Relaxed surfaces of Ho2Ni2Cu (Immm)

Miller indices refer to the conventional cell with roughly a = 4.1 Å, b = 5.3 Å, c = 8.1 Å. A slab's termination, or an adsorbate's site, needn't be the most stable one. Unless it was free, the lattice is the bulk crystal's, which may come from another functional.

A (001) slab (2 Cu, 4 Ho and 4 Ni atoms), relaxed in RPBE:
10
Lattice="4.164 0 0 0 5.4281 0 0 0 22.7538" pbc="T T F"
Ho 0 0 7.854
Ni 2.082 1.278 9.31
Ni 2.082 4.15 9.31
Cu 0 2.714 9.36
Ho 0 0 11.018
Ho 2.082 2.714 11.735
Cu 2.082 0 13.394
Ni 0 1.436 13.444
Ni 0 3.992 13.444
Ho 2.082 2.714 14.9

A (001) slab with CO added as an adsorbate (1 C, 4 Cu, 8 Ho, 8 Ni and 1 O atoms), relaxed in RPBE with the first 10 atoms held:
22
Lattice="4.164 5.4281 0 -4.164 5.4281 0 0 0 22.7538" pbc="T T F"
Ho 0 0 6.604
Ho 0 5.428 6.604
Cu 0 2.714 8.11
Ni -2.082 4.15 8.06
Ni 2.082 4.15 8.06
Ni -2.082 6.707 8.06
Ni 2.082 6.707 8.06
Cu 0 8.142 8.11
Ho 0 0 9.768
Ho 0 5.428 9.768
Ho -2.037 8.149 10.509
Ho 2.037 8.149 10.509
Ni 0 1.424 12.04
Ni 0 3.945 12.151
Cu -2.004 5.424 12.152
Cu 2.004 5.424 12.152
Ni 0 7.01 12.237
Ni 0 9.536 12.667
C 0 0.281 13.563
Ho -1.939 2.593 13.733
Ho 1.939 2.593 13.733
O 0 1.088 14.6

A (001) slab (4 Cu, 8 Ho and 8 Ni atoms), relaxed in RPBE with the first 10 atoms held:
20
Lattice="4.164 5.4281 0 -4.164 5.4281 0 0 0 22.7538" pbc="T T F"
Ho 0 0 6.604
Ho 0 5.428 6.604
Cu 0 2.714 8.11
Ni -2.082 4.15 8.06
Ni 2.082 4.15 8.06
Ni -2.082 6.707 8.06
Ni 2.082 6.707 8.06
Cu 0 8.142 8.11
Ho 0 0 9.768
Ho 0 5.428 9.768
Ho -2.082 2.714 10.49
Ho 2.082 2.714 10.49
Cu -2.083 5.428 12.145
Cu 2.08 5.428 12.146
Ni -0.001 1.437 12.202
Ni -0.001 3.989 12.202
Ni -0.001 6.867 12.202
Ni -0.001 9.419 12.202
Ho 2.08 2.714 13.661
Ho 2.08 8.142 13.661

A (001) slab (4 Cu, 8 Ho and 8 Ni atoms), relaxed in r2SCAN:
20
Lattice="4.1191 0 0 0 5.2477 0 0 0 30.5362" pbc="T T F"
Ho 0 0 7.83
Ni 2.06 1.273 9.252
Cu 0 2.624 9.332
Ni 2.06 3.975 9.252
Ho 0 0 10.914
Ho 2.06 2.624 11.649
Cu 2.06 0 13.291
Ni 0 1.396 13.279
Ni 0 3.852 13.279
Ho 2.06 2.624 14.873
Ho 0 0 15.663
Cu 0 2.624 17.245
Ni 2.06 1.228 17.257
Ni 2.06 4.02 17.257
Ho 0 0 18.887
Ho 2.06 2.624 19.623
Cu 2.06 0 21.204
Ni 0 1.351 21.285
Ni 0 3.896 21.285
Ho 2.06 2.624 22.706

A (011) slab (4 Cu, 8 Ho and 8 Ni atoms), relaxed in r2SCAN:
20
Lattice="4.1191 0 0 2.0596 4.7722 0 0 0 31.0929" pbc="T T F"
Ho 4.119 4.588 7.626
Ni 2.06 2.659 8.079
Cu 4.119 1.837 8.941
Ni 2.06 1.031 10.093
Ho 2.06 3.886 10.275
Ho 4.119 1.794 12.05
Ni 4.119 4.541 12.193
Cu 2.06 3.768 13.358
Ni 4.119 2.998 14.529
Ho 2.06 0.98 14.656
Ho 2.06 3.682 16.437
Ni 4.119 1.664 16.564
Cu 2.06 0.894 17.735
Ni 4.119 0.121 18.9
Ho 4.119 2.868 19.043
Ho 2.06 0.776 20.818
Ni 2.06 3.631 21
Cu 4.119 2.825 22.152
Ni 2.06 2.003 23.014
Ho 4.119 0.074 23.467

A (112) slab (6 Cu, 12 Ho and 12 Ni atoms), relaxed in r2SCAN:
30
Lattice="5.1976 0 0 -1.0169 6.5933 0 0 0 29.0775" pbc="T T F"
Ho 3.553 3.275 7.992
Ni -0.272 5.604 8.012
Cu 0.714 1.409 8.375
Ho 2.371 6.432 8.523
Ni 0.989 3.788 8.905
Ni 2.416 1.867 10.083
Ho -0.116 5.909 10.563
Cu 2.513 4.262 10.735
Ho -0.187 2.528 10.995
Ni 3.565 0.078 11.339
Ni 3.966 4.632 12.717
Ho 2.528 2.169 13.037
Cu 5.081 0.465 13.296
Ho 1.451 5.376 13.53
Ni 0.004 2.88 13.863
Ni 1.428 0.884 15.214
Ho 4.162 4.982 15.548
Cu 1.549 3.299 15.781
Ho 4.101 1.596 16.041
Ni 1.646 5.726 16.36
Ni 3.065 3.687 17.738
Ho 1.619 1.237 18.082
Cu 3.1 6.096 18.342
Ho 0.531 4.449 18.514
Ni 4.213 1.897 18.995
Ni -0.574 6.57 20.172
Ho 3.241 3.925 20.554
Cu 0.718 2.356 20.702
Ho 3.077 0.489 21.085
Ni 0.687 4.753 21.065

A (013) slab (6 Cu, 12 Ho and 12 Ni atoms), relaxed in r2SCAN:
30
Lattice="4.1191 0 0 2.0596 8.8233 0 0 0 28.465" pbc="T T F"
Ho 4.119 1.325 8.04
Ni 2.06 5.18 7.982
Ho 4.119 7.074 8.486
Cu 4.119 4.172 8.589
Ni 2.06 2.89 8.959
Ni 2.06 0.639 9.893
Ho 2.06 5.242 10.511
Cu 2.06 8.277 10.519
Ho 4.119 2.5 10.975
Ni 4.119 7.063 11.254
Ni 4.119 4.878 12.455
Ho 2.06 0.519 12.774
Cu 2.06 3.59 13.08
Ho 2.06 6.692 13.316
Ni 4.119 2.338 13.693
Ni 4.119 0.183 14.772
Ho 4.119 4.653 15.149
Cu 4.119 7.755 15.385
Ho 2.06 2.003 15.691
Ni 2.06 6.467 16.01
Ni 2.06 4.281 17.211
Ho 4.119 0.021 17.49
Cu 4.119 3.068 17.946
Ho 4.119 6.103 17.954
Ni 2.06 1.883 18.572
Ni 4.119 8.455 19.506
Cu 2.06 7.173 19.876
Ho 2.06 4.271 19.979
Ho 4.119 1.196 20.425
Ni 4.119 6.165 20.483
